Relaxed structures: Fd-3m Ca2Ta2O7(100) on P41212 SiO2(001)

1 cell of Ca2Ta2O7(100) on 2 of SiO2(001), with [01-1] along [110]; the film is strained by −4.9% and −4.9% in the plane and +3.6% along its normal. The learned potential PET-MAD placed the film on the substrate, for up to three pairs of terminations. DFT then relaxed up to 6 Å on each side of the interface, with the rest of the substrate held and the rest of the film rigid, and the same atoms of each slab alone.

The strained slab of Fd-3m Ca2Ta2O7(100) alone (14 Ca, 49 O and 14 Ta atoms), relaxed in r2SCAN+rVV10:
77
Lattice="4.9536 4.9536 0 -4.9536 4.9536 0 0 0 34.56" pbc="T T F"
O -0.512 1.163 6.601
Ca 0.843 2.635 7.847
Ta 3.786 5.07 7.947
O -0.457 8.379 8.039
O 1.92 4.787 8.369
O -0.275 1.147 9.268
O -2.9 3.141 9.539
O -0.2 3.754 9.606
O 2.25 2.546 9.782
Ca -0.281 7.244 10.127
Ta 1.527 4.184 10.421
Ta -1.477 2.47 10.459
Ca -3.594 5.095 10.73
O 2.591 5.755 10.782
O 0.123 5.315 11.701
O 0.121 8.567 11.784
O 0.033 1.795 11.868
O -1.946 3.467 12.016
O 2.11 3.696 12.143
O -2.391 6.028 12.471
Ta 1.291 2.312 13.238
Ta -1.044 4.834 13.165
Ca 3.798 4.79 13.273
Ca 1.311 7.395 13.385
O 0.095 3.581 14.043
O 0.637 1.099 14.583
O 2.565 3.034 14.588
O -2.38 4.122 14.583
O -0.448 6.057 14.58
O 2.568 6.06 14.594
O 0.088 8.536 15.158
Ca -1.139 2.339 15.938
Ta -3.611 4.815 15.923
Ca 1.329 4.816 15.937
Ta -1.151 7.281 15.92
O -2.387 6.057 16.738
O 0.093 0.557 17.278
O -2.926 3.581 17.285
O 0.093 3.582 17.291
O 3.114 3.574 17.282
O 0.092 6.599 17.282
O 2.573 6.059 17.856
Ca 1.333 2.337 18.633
Ca -1.146 4.818 18.64
Ta 3.816 4.808 18.613
Ta 1.323 7.298 18.626
O 0.095 8.535 19.438
O -0.448 1.103 19.976
O -2.389 3.034 19.984
O 2.574 4.122 19.979
O -2.385 6.06 19.99
O 0.637 6.053 19.978
O 0.088 3.582 20.553
Ca -3.642 4.713 21.203
Ta 1.297 4.847 21.333
Ca -1.152 7.306 21.337
Ta -1.044 2.302 21.399
O 2.559 6.086 22.11
O 2.115 3.47 22.432
O -1.936 3.676 22.558
O 0.036 5.373 22.69
O 0.129 1.814 22.85
O 0.124 8.496 22.788
O -2.36 6.343 23.739
Ca 1.358 7.019 23.843
Ta 1.528 2.951 24.147
Ta -1.477 4.682 24.108
Ca 4.659 4.859 24.447
O 2.258 4.58 24.797
O -0.204 3.374 24.945
O -2.903 4.025 25.031
O -0.272 6.004 25.289
O 1.921 2.335 26.192
O -0.465 8.693 26.548
Ta -1.167 7.037 26.611
Ca 0.837 4.517 26.703
O -0.516 5.974 27.954

The interface (14 Ca, 93 O, 22 Si and 14 Ta atoms), relaxed in r2SCAN+rVV10:
143
Lattice="4.9536 4.9536 0 -4.9536 4.9536 0 0 0 53.76" pbc="T T F"
O -1.911 6.255 6.514
O 3.043 6.255 6.514
Si -3.047 5.896 7.44
Si 1.907 5.896 7.44
O -3.693 4.457 7.74
O 1.261 4.457 7.74
O 1.221 1.936 8.512
O 1.221 6.889 8.512
Si -3.45 3.454 8.987
Si 1.504 3.454 8.987
O -1.915 3.633 9.459
O 3.039 3.633 9.459
O 0.56 3.786 10.247
O 0.56 8.74 10.247
Si -0.968 3.989 10.715
Si 3.986 3.989 10.715
O -1.185 5.525 11.158
O 3.769 5.525 11.158
O -1.302 3.046 11.979
O -1.302 7.999 11.979
Si -1.513 1.513 12.429
Si -1.513 6.466 12.429
O -3.046 6.256 12.879
O 1.908 6.256 12.879
O -0.569 1.174 13.693
O -0.569 6.128 13.693
Si 0.964 0.964 14.143
Si 0.964 5.918 14.143
O -3.779 4.385 14.593
O 1.174 4.385 14.593
O 1.302 1.908 15.407
O 1.303 6.862 15.407
Si -3.441 3.441 15.857
Si 1.513 3.441 15.857
O -1.908 3.651 16.307
O 3.046 3.651 16.307
O 0.569 3.779 17.121
O 0.569 8.733 17.121
Si -0.964 3.989 17.57
Si 3.989 3.989 17.57
O -1.174 5.523 18.02
O 3.779 5.523 18.02
O -1.302 3.046 18.834
O -1.302 7.999 18.834
Si -1.513 1.513 19.284
Si -1.513 6.466 19.284
O -3.064 6.331 19.695
O 1.91 6.245 19.762
O -0.58 1.151 20.545
O -0.574 6.089 20.549
Si -3.987 5.917 20.946
Si 0.962 5.918 21.031
O -3.678 4.374 21.289
O 1.218 4.411 21.556
O 1.247 1.876 22.243
O 1.266 6.91 22.273
Si -3.466 3.514 22.636
Si 1.539 3.377 22.754
O -1.898 3.71 23.084
O 3.051 3.462 23.246
O 0.529 8.995 23.795
O 0.529 3.654 24.019
Si -0.995 3.34 24.344
Si -0.862 8.489 24.506
O -0.565 7.134 25.339
O -1.522 2.697 25.61
O 3.577 4.484 25.688
Ca 2.503 6.108 27.055
Ta -0.671 7.976 27.212
O 1.099 7.927 27.718
O -1.435 6.665 28.133
O 3.526 4.436 28.277
O 0.922 1.354 28.664
O -1.602 2.106 28.995
O 1.083 5.668 29.003
Ta -0.366 0.62 29.653
Ca 2.031 3.034 29.839
Ta 1.602 7.319 29.783
Ca -0.964 5.158 29.933
O 0.47 8.843 30.103
O 3.025 4.8 31.1
O -2.074 3.39 31.161
O -1.978 6.568 31.182
O 0.078 1.498 31.294
O 0.916 6.639 31.413
O 0.491 4.053 31.65
Ta -0.781 2.81 32.489
Ta 1.805 5.248 32.489
Ca -3.2 5.33 32.625
Ca -0.724 7.726 32.635
O 2.989 6.522 33.331
O 0.51 2.109 33.872
O -1.421 4.044 33.868
O 2.447 4.04 33.871
O 0.519 5.975 33.876
O 0.516 9 33.882
O -1.958 6.523 34.446
Ta 1.741 2.802 35.212
Ta -0.719 5.268 35.208
Ca 4.223 5.279 35.227
Ca 1.755 7.757 35.225
O 0.518 4.044 36.027
O 1.057 1.568 36.574
O 2.991 3.498 36.566
O -1.962 4.586 36.57
O -0.03 6.515 36.571
O 2.991 6.522 36.58
O 0.511 9 37.144
Ca -0.724 2.805 37.929
Ta -3.193 5.285 37.914
Ca 1.751 5.278 37.921
Ta -0.732 7.749 37.901
O -1.965 6.522 38.726
O 0.519 1.022 39.272
O -2.507 4.04 39.267
O 0.516 4.047 39.278
O 3.532 4.044 39.264
O 0.51 7.063 39.267
O 2.996 6.523 39.842
Ca 1.772 2.7 40.491
Ca -0.718 5.293 40.625
Ta 1.787 7.788 40.621
Ta 4.128 5.243 40.688
O 0.525 9.027 41.399
O 0.969 6.411 41.72
O 0.066 1.663 41.847
O -1.906 3.36 41.978
O 2.955 4.755 42.138
O -1.994 6.483 42.076
O 0.49 4.33 43.027
Ca -3.228 5.006 43.131
Ta -0.393 2.669 43.396
Ta 1.556 5.892 43.435
Ca -1.575 7.799 43.735
O 0.826 7.52 44.086
O 3.288 6.315 44.233
O 1.034 2.012 44.32
O -1.598 3.991 44.577
O 1.163 5.276 45.48
O -1.404 6.681 45.836
Ta -0.703 5.024 45.899
Ca 2.246 7.458 45.992
O -1.354 3.961 47.242
